Relaxed structures: P-6m2 LiPd(10-10) on Pnnm In4Te3(010)

10 cells of LiPd(10-10) on 2 of In4Te3(010), with [1-216] along [001]; the film is strained by +2.2% and −1.9% in the plane and +0.6% along its normal. The learned potential PET-MAD placed the film on the substrate, for up to three pairs of terminations. DFT then relaxed up to 6 Å on each side of the interface, with the rest of the substrate held and the rest of the film rigid, and the same atoms of each slab alone.

The interface (48 In, 50 Li, 50 Pd and 36 Te atoms), relaxed in r2SCAN+rVV10:
184
Lattice="-8.8999 0 0 -4.45 -12.8343 0 0 0 51.2" pbc="T T F"
Te -8.902 -4.59 6.503
Te -4.452 -4.59 6.503
In -8.903 -1.486 6.925
In -4.453 -1.486 6.925
In -6.678 -4.644 8.262
In -2.228 -4.644 8.262
Te -6.675 -1.88 9.283
Te -2.225 -1.88 9.283
In -6.668 -6.073 10.656
In -2.218 -6.073 10.656
Te -11.117 -11.062 11.054
Te -6.667 -11.062 11.054
In -8.902 -1.93 11.251
In -4.452 -1.93 11.251
Te -8.895 -4.679 12.021
Te -4.445 -4.679 12.021
In -11.129 -8.464 12.176
In -6.679 -8.464 12.176
In -8.889 -12.258 12.521
In -4.439 -12.258 12.521
Te -8.9 -8.214 14.048
Te -4.45 -8.214 14.048
In -6.675 -5.079 14.432
In -2.225 -5.079 14.432
Te -6.675 -1.911 14.36
Te -2.225 -1.911 14.36
In -8.9 -10.96 14.985
In -4.45 -10.96 14.985
In -8.9 -1.874 16.148
In -4.45 -1.874 16.148
In -11.125 -7.755 16.701
In -6.675 -7.755 16.701
Te -11.125 -10.923 16.773
Te -6.675 -10.923 16.773
Te -8.9 -4.62 17.085
Te -4.45 -4.62 17.085
In -8.9 -0.322 18.465
In -4.45 -0.322 18.465
In -6.675 -4.424 18.955
In -2.225 -4.424 18.955
Te -8.9 -8.17 19.122
Te -4.45 -8.17 19.122
Te -6.675 -1.753 19.9
Te -2.225 -1.753 19.9
In -8.9 -10.842 20.067
In -4.45 -10.842 20.067
In -11.125 -6.739 20.557
In -6.675 -6.739 20.557
Te -11.125 -11.037 21.937
Te -6.675 -11.037 21.937
Te -8.9 -4.506 22.249
Te -4.45 -4.506 22.249
In -8.9 -1.338 22.321
In -4.45 -1.338 22.321
In -11.125 -8.291 22.874
In -6.675 -8.291 22.874
In -6.675 -4.543 24.037
In -2.225 -4.543 24.037
In -8.9 -11.496 24.59
In -4.45 -11.496 24.59
Te -8.9 -8.328 24.662
Te -4.45 -8.328 24.662
Te -6.675 -1.797 24.974
Te -2.225 -1.797 24.974
In -6.709 -5.826 26.554
In -2.261 -5.787 26.551
In -8.903 -2.03 26.809
In -4.45 -2.035 26.808
Te -11.13 -10.905 26.969
Te -6.678 -10.863 26.969
In -11.078 -8.201 28.002
Te -4.476 -4.555 28.016
Te -8.924 -4.548 28.017
In -6.752 -8.195 28.12
In -8.872 -12.408 28.162
In -4.477 -12.406 28.174
Te -4.463 -8.202 29.977
Te -9.022 -8.179 30.059
In -9.015 -10.996 30.528
In -4.365 -11.017 30.567
Te -11.085 -12.114 32.125
Te -6.697 -11.111 32.189
In -5.627 -7.453 32.717
In -10.432 -6.481 32.722
Pd -8.053 -6.977 34.149
Pd -6.999 -9.441 34.203
Pd -3.145 -8.198 34.205
Pd -4.098 -5.737 34.192
Pd -11.197 -10.769 34.318
Pd -9.183 -4.539 34.251
Pd -5.032 -3.178 34.304
Pd -5.901 -0.613 34.293
Pd -6.295 -12.218 34.42
Pd -1.008 -1.917 34.358
Li -7.493 -2.57 34.636
Li -12.746 -12.793 34.746
Li -8.727 -11.453 34.661
Li -9.572 -8.874 34.727
Li -6.586 -5.072 34.659
Li -2.605 -3.799 34.713
Li -3.457 -1.263 34.652
Li -4.706 -10.176 34.768
Li -5.591 -7.542 35.309
Li -10.572 -6.334 35.314
Pd -10.733 -12.114 36.63
Pd -6.715 -10.818 36.641
Pd -11.61 -9.508 36.59
Pd -7.628 -8.272 36.583
Pd -8.498 -5.733 36.61
Pd -4.544 -4.458 36.583
Pd -9.434 -3.184 36.616
Pd -5.419 -1.868 36.6
Pd -3.619 -6.993 36.693
Pd -1.383 -0.604 36.677
Li -8.288 -12.771 37.27
Li -4.265 -11.494 37.302
Li -9.17 -10.219 37.303
Li -6.98 -3.765 37.29
Li -2.992 -2.498 37.29
Li -7.852 -1.239 37.301
Li -5.159 -8.968 37.44
Li -10.038 -7.686 37.451
Li -6.107 -6.293 37.468
Li -2.098 -5.002 37.452
Pd -6.29 -12.127 38.984
Pd -11.184 -10.835 38.972
Pd -7.192 -9.557 38.988
Pd -3.174 -8.283 39.019
Pd -8.071 -7.003 38.999
Pd -4.079 -5.705 39.005
Pd -8.954 -4.441 38.984
Pd -4.973 -3.151 38.975
Pd -0.959 -1.884 39.005
Pd -5.847 -0.581 38.97
Li -12.747 -12.774 39.827
Li -8.742 -11.49 39.827
Li -4.737 -10.207 39.827
Li -9.632 -8.923 39.827
Li -5.627 -7.64 39.827
Li -10.522 -6.357 39.827
Li -6.517 -5.073 39.827
Li -2.512 -3.79 39.827
Li -7.407 -2.506 39.827
Li -3.402 -1.223 39.827
Pd -10.742 -12.131 41.382
Pd -6.737 -10.848 41.382
Pd -11.632 -9.564 41.382
Pd -7.627 -8.281 41.382
Pd -3.622 -6.997 41.382
Pd -8.517 -5.714 41.382
Pd -4.512 -4.431 41.382
Pd -9.407 -3.147 41.382
Pd -5.402 -1.864 41.382
Pd -1.397 -0.58 41.382
Li -8.293 -12.77 42.251
Li -4.288 -11.486 42.251
Li -9.183 -10.203 42.251
Li -5.178 -8.92 42.251
Li -10.073 -7.636 42.251
Li -6.068 -6.353 42.251
Li -2.063 -5.069 42.251
Li -6.958 -3.786 42.251
Li -2.953 -2.502 42.251
Li -7.848 -1.219 42.251
Pd -6.29 -12.132 43.757
Pd -11.185 -10.849 43.757
Pd -7.18 -9.565 43.757
Pd -3.175 -8.282 43.757
Pd -8.07 -6.998 43.757
Pd -4.065 -5.715 43.757
Pd -8.96 -4.432 43.757
Pd -4.955 -3.148 43.757
Pd -0.95 -1.865 43.757
Pd -5.845 -0.581 43.757
Li -12.743 -12.775 44.718
Li -8.738 -11.492 44.718
Li -4.733 -10.208 44.718
Li -9.628 -8.925 44.718
Li -5.623 -7.641 44.718
Li -10.518 -6.358 44.718
Li -6.513 -5.075 44.718
Li -2.508 -3.791 44.718
Li -7.403 -2.508 44.718
Li -3.398 -1.224 44.718

The strained slab of P-6m2 LiPd(10-10) alone (50 Li and 50 Pd atoms), relaxed in r2SCAN+rVV10:
100
Lattice="-8.8999 0 0 -4.45 -12.8343 0 0 0 24" pbc="T T F"
Pd -6.293 -12.109 6.834
Pd -11.188 -10.826 6.834
Pd -7.181 -9.541 6.833
Pd -3.177 -8.259 6.834
Pd -8.071 -6.975 6.835
Pd -4.067 -5.691 6.833
Pd -8.963 -4.41 6.834
Pd -4.958 -3.124 6.835
Pd -0.953 -1.841 6.834
Pd -5.846 -0.558 6.835
Li -12.748 -12.752 7.229
Li -8.743 -11.467 7.203
Li -4.737 -10.183 7.208
Li -9.632 -8.902 7.21
Li -5.627 -7.615 7.21
Li -10.52 -6.337 7.211
Li -6.518 -5.05 7.215
Li -2.512 -3.768 7.208
Li -7.408 -2.484 7.211
Li -3.402 -1.201 7.208
Pd -10.762 -12.116 9.129
Pd -6.753 -10.831 9.128
Pd -11.651 -9.549 9.129
Pd -7.647 -8.267 9.129
Pd -3.642 -6.982 9.129
Pd -8.535 -5.698 9.13
Pd -4.53 -4.415 9.129
Pd -9.423 -3.131 9.128
Pd -5.421 -1.849 9.13
Pd -1.412 -0.565 9.13
Li -8.318 -12.767 9.78
Li -4.312 -11.475 9.784
Li -9.203 -10.197 9.778
Li -5.2 -8.909 9.778
Li -10.097 -7.631 9.782
Li -6.089 -6.345 9.783
Li -2.083 -5.062 9.779
Li -6.979 -3.777 9.784
Li -2.972 -2.496 9.775
Li -7.868 -1.21 9.786
Pd -6.314 -12.12 11.468
Pd -11.21 -10.837 11.468
Pd -7.205 -9.554 11.468
Pd -3.201 -8.27 11.467
Pd -8.094 -6.987 11.468
Pd -4.09 -5.703 11.468
Pd -8.984 -4.42 11.469
Pd -4.977 -3.136 11.468
Pd -0.973 -1.853 11.468
Pd -5.871 -0.57 11.469
Li -12.768 -12.765 12.276
Li -8.763 -11.482 12.276
Li -4.758 -10.198 12.276
Li -9.653 -8.915 12.276
Li -5.648 -7.631 12.276
Li -10.543 -6.348 12.276
Li -6.538 -5.065 12.276
Li -2.533 -3.781 12.276
Li -7.428 -2.498 12.276
Li -3.423 -1.214 12.276
Pd -10.763 -12.123 13.831
Pd -6.758 -10.839 13.831
Pd -11.653 -9.556 13.831
Pd -7.648 -8.272 13.831
Pd -3.643 -6.989 13.831
Pd -8.538 -5.705 13.831
Pd -4.533 -4.422 13.831
Pd -9.428 -3.139 13.831
Pd -5.423 -1.855 13.831
Pd -1.418 -0.572 13.831
Li -8.314 -12.761 14.7
Li -4.309 -11.478 14.7
Li -9.204 -10.194 14.7
Li -5.199 -8.911 14.7
Li -10.094 -7.628 14.7
Li -6.089 -6.344 14.7
Li -2.084 -5.061 14.7
Li -6.979 -3.777 14.7
Li -2.974 -2.494 14.7
Li -7.869 -1.21 14.7
Pd -6.311 -12.124 16.206
Pd -11.206 -10.84 16.206
Pd -7.201 -9.557 16.206
Pd -3.196 -8.273 16.206
Pd -8.091 -6.99 16.206
Pd -4.086 -5.707 16.206
Pd -8.981 -4.423 16.206
Pd -4.976 -3.14 16.206
Pd -0.971 -1.856 16.206
Pd -5.866 -0.573 16.206
Li -12.764 -12.766 17.167
Li -8.759 -11.483 17.167
Li -4.755 -10.2 17.167
Li -9.649 -8.916 17.167
Li -5.645 -7.633 17.167
Li -10.539 -6.349 17.167
Li -6.535 -5.066 17.167
Li -2.53 -3.783 17.167
Li -7.425 -2.499 17.167
Li -3.42 -1.216 17.167
